Crystal record: SnSiFe6Ge4 (P6/mmm)

This crystal was derived from SnCo3Ge2 (P6/mmm; itself a constructed crystal) by replacing 50% of the Sn by Si in an ordered pattern, then replacing Co by Fe.

Method
PBEsol: plane-wave DFT (GPAW), gave the structure
MACE-MPA-0: machine-learned potential, relaxed for itself
r2SCAN: meta-GGA DFT (VASP), at the PBEsol geometry

Computing times, on virtual CPUs of a shared AMD EPYC server
Method | k-points | One run
PBEsol (GPAW) | 7×7×4 | 3.4 min on 8 CPUs
r2SCAN (VASP) | 7×7×4 | not given
MACE-MPA-0 | n/a | under 1 s on 1 CPU
PBEsol+DMFT (w2dynamics) | 8×8×4 | not given
One run is the wall time to compute the 12-atom cell from scratch, at fixed geometry with those k-points, plus any analysis of its bands, orbitals and charges, which differs between methods. DMFT's k-points and times are for primitive cells, which can have fewer atoms, and one run covers its bands and all the iterations of its loop.

The spins were started parallel, and another order may lie lower.

Structure
The crystal is hexagonal (P6/mmm). Its primitive cell in JSON:
{"lattice_angstrom": [[4.9864, 0.0, 0.0], [-2.4932, 4.3184, 0.0], [0.0, 0.0, 7.8912]], "species": ["Fe", "Fe", "Fe", "Fe", "Fe", "Fe", "Ge", "Ge", "Ge", "Ge", "Si", "Sn"], "fractional": [[0.5, 0.0, 0.0], [0.5, 0.0, 0.5], [0.5, 0.5, 0.0], [0.5, 0.5, 0.5], [0.0, 0.5, 0.0], [0.0, 0.5, 0.5], [0.3333, 0.6667, 0.2497], [0.3333, 0.6667, 0.7503], [0.6667, 0.3333, 0.2497], [0.6667, 0.3333, 0.7503], [0.0, 0.0, 0.0], [0.0, 0.0, 0.5]]}

Properties
Method | Formation energy (eV/atom) | Spin moment per atom (μB) | Volume per atom (Å³) | Bulk modulus (GPa)
PBEsol | −0.169 | 0.61 | 14.16 | n/a
MACE-MPA-0 | −0.095 | n/a | 14.68 | 126
r2SCAN | n/a | 0.98 | n/a | n/a

It has no band gap in PBEsol, and the states at the Fermi level are mainly Fe d. Dynamical mean-field theory (PBEsol+DMFT in w2dynamics; U = 6.6 eV and J = 0.82 eV on Fe d) describes the paramagnet at 600 K. Such results depend on U and J. The paramagnet is a metal whose quasiparticles are damped, so its mass enhancement is rough. It has a mass enhancement of 2.5 and unscreened d moments of up to 1.0 μB.

Stability
At 0 K, MACE-MPA-0 finds no imaginary vibration in a supercell of 48 atoms.